Relaxed structures from a DFT study of a neutral N atom on Si's site in H-covered 4H-SiC(000-1)

They can include metastable forms, forms that only their symmetry keeps from distorting, and reference structures, such as a clean host or a free molecule. Many lattices were held, and may come from another functional. Learned potentials proposed many of the starting structures, and made any amorphous part.

A slab (60 C, 24 H, 1 N and 59 Si atoms, net moment 1 μB), relaxed in r2SCAN+rVV10 with the first 36 atoms held:
144
Lattice="10.6518 0 0 -5.3259 9.2247 0 0 0 25" pbc="T T F"
H 1.775 0 6
H 7.101 0 6
H -0.888 1.538 6
H 4.438 1.538 6
H 1.775 3.075 6
H 7.101 3.075 6
H -0.888 4.612 6
H 4.438 4.612 6
H -3.551 6.15 6
H 1.775 6.15 6
H -0.888 7.687 6
H 4.438 7.687 6
Si 1.775 0 7.49
Si 7.101 0 7.49
Si -0.888 1.538 7.49
Si 4.438 1.538 7.49
Si 1.775 3.075 7.49
Si 7.101 3.075 7.49
Si -0.888 4.612 7.49
Si 4.438 4.612 7.49
Si -3.551 6.15 7.49
Si 1.775 6.15 7.49
Si -0.888 7.687 7.49
Si 4.438 7.687 7.49
C 3.551 0 8.117
C 8.877 0 8.117
C 0.888 1.538 8.117
C 6.213 1.538 8.117
C -1.775 3.075 8.117
C 3.551 3.075 8.117
C 0.888 4.612 8.117
C 6.213 4.612 8.117
C -1.775 6.15 8.117
C 3.551 6.15 8.117
C -4.438 7.687 8.117
C 0.888 7.687 8.117
Si 3.552 0.001 10
Si 8.874 0.001 10.002
Si 0.886 1.538 9.998
Si 6.214 1.537 10.002
Si 3.552 3.074 10
Si 8.874 3.074 10.002
Si 0.887 4.613 9.999
Si 6.215 4.61 10.001
Si 3.552 6.149 9.999
Si -1.774 6.15 9.999
Si -4.438 7.687 9.999
Si 0.889 7.69 10.001
C 5.328 0.003 10.632
C 10.65 -0.001 10.624
C 2.662 1.538 10.621
C 7.984 1.538 10.642
C -0.002 3.076 10.624
C 5.328 3.072 10.633
C -2.661 4.613 10.625
C 2.664 4.611 10.624
C 5.328 6.147 10.624
C 0.002 6.152 10.624
C -2.662 7.689 10.625
C 2.665 7.687 10.626
Si 5.33 0.004 12.526
Si 2.66 1.538 12.506
Si 7.979 1.538 12.542
Si -0.004 3.077 12.513
Si 5.33 3.071 12.527
Si -2.659 4.612 12.514
Si 2.664 4.613 12.512
Si 5.33 6.145 12.512
Si 0.004 6.155 12.512
Si -2.662 7.687 12.513
Si 2.667 7.688 12.515
Si 5.322 9.223 12.512
C 3.551 0.007 13.143
C 0.884 1.538 13.135
C 3.551 3.068 13.143
C 0.888 4.616 13.141
C 6.222 4.61 13.148
C 3.555 6.148 13.144
C -1.771 6.152 13.144
C 0.896 7.69 13.148
C 6.214 7.684 13.141
C 6.195 1.538 13.202
C -1.776 3.077 13.16
C 3.551 9.223 13.16
Si 0.88 1.538 15.011
Si -1.772 3.078 15.047
Si 3.53 3.08 15.016
Si 0.887 4.621 15.021
Si 6.231 4.606 15.03
Si 3.561 6.147 15.025
Si -1.765 6.153 15.025
Si 0.906 7.695 15.03
Si 6.213 7.68 15.021
Si -1.795 9.221 15.017
Si 3.554 9.223 15.047
Si 6.204 1.538 15.12
C 1.76 3.079 15.631
C 4.452 4.603 15.627
C -0.874 7.698 15.627
C -3.566 9.221 15.631
C -0.882 1.538 15.663
C 7.112 3.079 15.696
C -0.878 4.624 15.663
C 1.788 6.149 15.656
C -3.538 6.151 15.656
C 4.448 7.676 15.664
C 1.787 9.222 15.697
C 4.363 1.538 15.76
N 4.172 1.538 17.273
Si 1.795 0.034 17.509
Si 1.794 3.042 17.508
Si 4.498 4.515 17.499
Si 1.818 6.141 17.546
Si -3.508 6.159 17.546
Si -0.828 7.785 17.499
Si -0.869 1.538 17.554
Si 7.148 3.08 17.601
Si -0.835 4.651 17.554
Si 4.491 7.651 17.554
Si 1.821 9.221 17.602
C 3.64 0.256 17.926
C 3.64 2.82 17.926
C 0.9 1.538 18.131
C 0.955 4.601 18.142
C 6.252 4.618 18.149
C 3.602 6.067 18.135
C -1.724 6.234 18.135
C -4.371 7.7 18.142
C 0.926 7.683 18.149
C -1.712 3.112 18.152
C 3.614 9.19 18.153
C 6.433 1.538 18.255
H 3.761 0.408 19.01
H 3.761 2.668 19.01
H 0.921 1.538 19.232
H 5.882 1.539 19.194
H 0.947 4.597 19.244
H 6.207 4.636 19.25
H 3.597 6.069 19.238
H -1.729 6.232 19.238
H -4.379 7.704 19.245
H -1.712 3.093 19.255
H 0.88 7.664 19.251
H 3.614 9.208 19.255

A slab (60 C, 24 H, 1 N and 59 Si atoms, net moment 1 μB), relaxed in r2SCAN+rVV10 with the first 36 atoms held:
144
Lattice="10.6518 0 0 -5.3259 9.2247 0 0 0 25" pbc="T T F"
H 1.775 0 6
H 7.101 0 6
H -0.888 1.538 6
H 4.438 1.538 6
H 1.775 3.075 6
H 7.101 3.075 6
H -0.888 4.612 6
H 4.438 4.612 6
H -3.551 6.15 6
H 1.775 6.15 6
H -0.888 7.687 6
H 4.438 7.687 6
Si 1.775 0 7.49
Si 7.101 0 7.49
Si -0.888 1.538 7.49
Si 4.438 1.538 7.49
Si 1.775 3.075 7.49
Si 7.101 3.075 7.49
Si -0.888 4.612 7.49
Si 4.438 4.612 7.49
Si -3.551 6.15 7.49
Si 1.775 6.15 7.49
Si -0.888 7.687 7.49
Si 4.438 7.687 7.49
C 3.551 0 8.117
C 8.877 0 8.117
C 0.888 1.538 8.117
C 6.213 1.538 8.117
C -1.775 3.075 8.117
C 3.551 3.075 8.117
C 0.888 4.612 8.117
C 6.213 4.612 8.117
C -1.775 6.15 8.117
C 3.551 6.15 8.117
C -4.438 7.687 8.117
C 0.888 7.687 8.117
Si 3.552 0 9.998
Si 8.876 0 9.995
Si 0.887 1.539 9.998
Si 6.208 1.543 10.007
Si -1.776 3.078 9.996
Si 3.55 3.074 10.002
Si 0.895 4.611 10.007
Si 6.207 4.613 10.008
Si -1.775 6.149 9.995
Si 3.554 6.145 10.008
Si -4.438 7.687 9.995
Si 0.891 7.688 9.996
C 5.328 0.001 10.619
C 10.651 -0.001 10.616
C 2.665 1.541 10.626
C 7.989 1.541 10.619
C 0 3.077 10.619
C 7.987 4.614 10.622
C 0.004 6.151 10.619
C 5.328 6.153 10.626
C -2.663 7.686 10.616
C 2.665 7.686 10.623
C 5.305 3.079 10.661
C 2.677 4.596 10.661
Si 5.329 0.005 12.503
Si 2.652 1.519 12.514
Si 7.995 1.549 12.504
Si 0.004 3.08 12.503
Si -2.661 4.618 12.51
Si 0.008 6.16 12.504
Si 5.328 6.153 12.515
Si -2.664 7.68 12.501
Si 2.668 7.691 12.511
Si 5.321 9.221 12.501
Si 5.311 3.082 12.573
Si 2.678 4.603 12.573
C 8.876 0.011 13.137
C 0.879 1.531 13.118
C 6.221 1.548 13.13
C -1.768 3.086 13.135
C 0.894 4.624 13.13
C -1.765 6.154 13.136
C -4.436 7.69 13.138
C 0.894 7.699 13.135
C -1.777 9.213 13.118
C 6.217 4.625 13.154
C 3.56 6.159 13.154
C 3.516 3.013 13.322
N 3.421 2.849 14.888
Si 3.537 0.021 14.984
Si 8.878 0.054 15.018
Si 0.913 1.535 14.984
Si 6.182 1.621 14.994
Si -1.753 3.109 15.013
Si 0.977 4.626 14.994
Si 6.235 4.66 15.038
Si -1.729 6.178 15.018
Si 3.582 6.192 15.038
Si -4.43 7.702 15.023
Si 0.907 7.724 15.013
C 4.3 1.687 15.51
C 1.974 3.029 15.51
C 1.781 0.009 15.627
C 7.077 0.066 15.638
C -0.857 1.586 15.637
C 7.121 3.119 15.643
C -0.818 4.624 15.638
C 1.804 6.189 15.643
C -0.86 7.738 15.637
C 4.559 4.821 15.737
C -3.495 6.186 15.655
C 4.442 7.754 15.655
Si 4.424 1.631 17.441
Si 1.863 3.109 17.442
Si 1.797 0.038 17.513
Si 7.113 0.052 17.526
Si -0.856 1.589 17.526
Si 7.122 3.125 17.533
Si -0.848 4.649 17.526
Si -3.516 6.19 17.547
Si 1.808 6.194 17.533
Si -0.859 7.74 17.525
Si 4.456 7.737 17.547
Si 4.484 4.692 17.564
C 3.58 0.071 18.073
C 8.895 0.061 18.126
C 0.934 1.598 18.074
C 6.202 1.589 18.068
C -1.748 3.12 18.125
C 3.589 3.141 18.108
C 0.938 4.628 18.068
C -1.732 6.196 18.125
C -4.411 7.734 18.131
C 0.913 7.733 18.125
C 6.258 4.658 18.173
C 3.568 6.212 18.173
H 3.606 0.122 19.175
H 8.882 0.07 19.229
H 0.966 1.646 19.176
H 6.107 1.589 19.168
H -1.75 3.119 19.228
H 3.561 3.093 19.208
H 0.985 4.545 19.167
H -1.717 6.189 19.228
H -4.408 7.74 19.233
H 0.913 7.731 19.228
H 6.3 4.645 19.275
H 3.536 6.241 19.275

A slab (60 C, 24 H, 1 N and 59 Si atoms, net moment 1 μB), relaxed in r2SCAN+rVV10 with the first 36 atoms held:
144
Lattice="10.6518 0 0 -5.3259 9.2247 0 0 0 25" pbc="T T F"
H 1.775 0 6
H 7.101 0 6
H -0.888 1.538 6
H 4.438 1.538 6
H 1.775 3.075 6
H 7.101 3.075 6
H -0.888 4.612 6
H 4.438 4.612 6
H -3.551 6.15 6
H 1.775 6.15 6
H -0.888 7.687 6
H 4.438 7.687 6
Si 1.775 0 7.49
Si 7.101 0 7.49
Si -0.888 1.538 7.49
Si 4.438 1.538 7.49
Si 1.775 3.075 7.49
Si 7.101 3.075 7.49
Si -0.888 4.612 7.49
Si 4.438 4.612 7.49
Si -3.551 6.15 7.49
Si 1.775 6.15 7.49
Si -0.888 7.687 7.49
Si 4.438 7.687 7.49
C 3.551 0 8.117
C 8.877 0 8.117
C 0.888 1.538 8.117
C 6.213 1.538 8.117
C -1.775 3.075 8.117
C 3.551 3.075 8.117
C 0.888 4.612 8.117
C 6.213 4.612 8.117
C -1.775 6.15 8.117
C 3.551 6.15 8.117
C -4.438 7.687 8.117
C 0.888 7.687 8.117
Si 3.545 0.011 9.999
Si 8.881 0.001 10.005
Si 0.9 1.538 9.999
Si 6.21 1.537 10
Si -1.771 3.074 10.005
Si 3.544 3.064 9.999
Si 0.89 4.609 10
Si 6.211 4.609 10.005
Si 3.549 6.146 10.005
Si -1.777 6.154 10.005
Si -4.436 7.691 10
Si 0.885 7.691 10.005
C 2.663 1.537 10.465
C 0.007 0.003 10.634
C 5.32 0.005 10.634
C 7.988 1.538 10.633
C 0.007 3.072 10.634
C 5.32 3.07 10.634
C -2.663 4.612 10.634
C 2.662 4.605 10.634
C 0 6.149 10.633
C 5.326 6.15 10.633
C -2.664 7.695 10.634
C 2.663 7.687 10.634
Si 0.071 0.012 12.517
Si 5.28 0.056 12.517
Si 8.004 1.537 12.522
Si 5.281 3.019 12.517
Si 0.071 3.063 12.517
Si 2.638 4.545 12.517
Si -2.663 4.612 12.52
Si 5.318 6.137 12.522
Si -0.008 6.163 12.522
Si 2.663 7.687 12.521
Si -2.688 7.755 12.517
N 2.663 1.537 12.874
C 8.92 0.012 13.161
C 3.443 0.186 13.191
C 1.102 1.537 13.191
C 6.225 1.537 13.168
C 3.443 2.889 13.191
C -1.732 3.063 13.161
C 0.882 4.622 13.168
C 6.181 4.581 13.161
C 3.539 6.106 13.161
C -1.787 6.194 13.161
C 0.855 7.719 13.161
C 6.208 7.678 13.168
Si 8.888 0.001 15.044
Si -1.764 3.075 15.044
Si 6.207 4.603 15.044
Si 3.545 6.14 15.044
Si -1.781 6.16 15.044
Si 0.881 7.697 15.044
Si 3.537 0.024 15.081
Si 0.915 1.537 15.081
Si 6.215 1.537 15.053
Si 3.536 3.051 15.081
Si 0.887 4.614 15.053
Si 6.213 7.686 15.053
C 7.108 0.002 15.674
C -0.875 1.538 15.673
C 4.445 1.538 15.716
C 1.771 3.081 15.716
C 7.108 3.073 15.674
C -0.889 4.62 15.674
C 4.432 4.601 15.673
C 7.096 6.145 15.674
C 1.77 6.155 15.674
C -0.894 7.698 15.674
C 4.436 7.68 15.674
C -3.554 9.218 15.716
Si 7.104 0.001 17.565
Si -0.883 1.538 17.569
Si 4.443 1.538 17.604
Si 1.773 3.079 17.604
Si 7.105 3.074 17.565
Si -0.889 4.616 17.565
Si 4.436 4.608 17.569
Si 7.098 6.147 17.565
Si 1.773 6.152 17.565
Si -0.89 7.691 17.569
Si 4.437 7.684 17.565
Si -3.553 9.221 17.604
C 0.884 1.537 18.192
C 6.223 1.538 18.177
C -1.773 3.076 18.159
C 3.552 3.078 18.192
C 0.882 4.621 18.177
C 6.213 4.609 18.159
C 3.548 6.148 18.159
C -1.778 6.152 18.159
C 0.887 7.69 18.159
C 6.208 7.679 18.177
C -1.774 9.222 18.192
C 3.553 9.224 18.159
H 8.881 -0.001 19.262
H 0.863 1.537 19.295
H 6.25 1.537 19.28
H -1.771 3.076 19.262
H 3.562 3.096 19.295
H 0.87 4.644 19.28
H 6.212 4.608 19.262
H 3.548 6.146 19.262
H -1.779 6.153 19.262
H 0.886 7.691 19.262
H 6.195 7.656 19.28
H -1.763 9.204 19.295

A slab (60 C, 24 H, 1 N and 59 Si atoms, net moment 1 μB), relaxed in r2SCAN+rVV10 with the first 36 atoms held:
144
Lattice="10.6518 0 0 -5.3259 9.2247 0 0 0 25" pbc="T T F"
H 1.775 0 6
H 7.101 0 6
H -0.888 1.538 6
H 4.438 1.538 6
H 1.775 3.075 6
H 7.101 3.075 6
H -0.888 4.612 6
H 4.438 4.612 6
H -3.551 6.15 6
H 1.775 6.15 6
H -0.888 7.687 6
H 4.438 7.687 6
Si 1.775 0 7.49
Si 7.101 0 7.49
Si -0.888 1.538 7.49
Si 4.438 1.538 7.49
Si 1.775 3.075 7.49
Si 7.101 3.075 7.49
Si -0.888 4.612 7.49
Si 4.438 4.612 7.49
Si -3.551 6.15 7.49
Si 1.775 6.15 7.49
Si -0.888 7.687 7.49
Si 4.438 7.687 7.49
C 3.551 0 8.117
C 8.877 0 8.117
C 0.888 1.538 8.117
C 6.213 1.538 8.117
C -1.775 3.075 8.117
C 3.551 3.075 8.117
C 0.888 4.612 8.117
C 6.213 4.612 8.117
C -1.775 6.15 8.117
C 3.551 6.15 8.117
C -4.438 7.687 8.117
C 0.888 7.687 8.117
Si 6.217 1.525 9.991
Si 0.876 1.553 10.013
Si 3.543 3.093 10.013
Si 8.871 3.073 9.99
Si 0.885 4.617 9.987
Si 6.215 4.604 9.993
Si -1.773 6.146 9.996
Si 3.555 6.153 9.99
Si -4.429 7.678 9.991
Si 0.89 7.683 9.996
Si 3.557 9.219 9.993
Si 3.544 0.013 10.07
C 7.995 1.529 10.613
C -0.011 3.087 10.606
C 5.326 3.06 10.602
C 2.658 4.628 10.606
C 7.987 4.604 10.614
C 0.002 6.147 10.618
C 5.33 6.141 10.613
C -2.661 7.676 10.626
C 2.671 7.685 10.614
C -5.313 9.217 10.602
C 0.009 9.218 10.626
C 2.621 1.609 10.796
N 2.518 1.788 12.38
Si 8.013 1.506 12.497
Si 5.287 2.988 12.474
Si 0.024 3.078 12.48
Si 2.648 4.593 12.481
Si 7.989 4.561 12.498
Si 0.01 6.132 12.506
Si 5.341 6.114 12.497
Si -2.638 7.646 12.513
Si 2.707 7.661 12.498
Si -5.232 9.215 12.474
Si 0.023 9.182 12.513
C 1.08 1.586 13.019
C 3.412 2.932 13.019
C 6.233 1.497 13.127
C -1.748 3.032 13.125
C 6.19 4.544 13.12
C 0.894 4.601 13.131
C -1.77 6.087 13.135
C 3.574 6.105 13.125
C -4.413 7.65 13.127
C 0.939 7.65 13.134
C 3.621 9.211 13.12
C -1.664 9.032 13.19
Si 0.977 1.498 14.96
Si 6.238 1.489 15.005
Si -1.742 3.028 15.001
Si 3.54 2.978 14.96
Si 0.909 4.574 15.011
Si 6.231 4.553 14.998
Si -1.751 6.099 15.015
Si 3.574 6.097 15.001
Si -4.409 7.641 15.004
Si 0.919 7.64 15.014
Si -1.736 9.155 15.008
Si 3.593 9.18 14.998
C -0.823 1.49 15.588
C 4.462 1.48 15.628
C 1.799 3.033 15.636
C 7.133 3.022 15.63
C 4.446 4.532 15.588
C -0.862 4.561 15.642
C 1.806 6.101 15.641
C 7.12 6.095 15.631
C 4.467 7.633 15.63
C -3.513 9.175 15.628
C 1.813 9.181 15.631
C -0.85 7.621 15.665
Si -0.841 1.485 17.492
Si 4.465 1.483 17.519
Si 1.805 3.023 17.525
Si 7.131 3.02 17.519
Si 4.459 4.545 17.493
Si -0.86 4.559 17.53
Si 1.806 6.098 17.53
Si 7.126 6.095 17.522
Si -0.854 7.628 17.546
Si 4.469 7.633 17.519
Si -3.518 9.174 17.518
Si 1.809 9.175 17.522
C 0.92 1.484 18.115
C 6.242 1.485 18.116
C 3.579 3.019 18.115
C 8.91 3.012 18.106
C 0.917 4.559 18.124
C 6.234 4.555 18.103
C -1.752 6.091 18.133
C 3.587 6.089 18.106
C -4.408 7.636 18.116
C 0.926 7.637 18.133
C -1.745 9.171 18.124
C 3.589 9.178 18.103
H 0.905 1.483 19.217
H 6.237 1.486 19.219
H 3.588 3.032 19.218
H 8.918 2.984 19.209
H 0.919 4.557 19.227
H 6.206 4.555 19.206
H -1.767 6.08 19.236
H 3.606 6.068 19.209
H -4.406 7.64 19.218
H 0.943 7.644 19.235
H -1.754 9.186 19.227
H 3.603 9.202 19.206
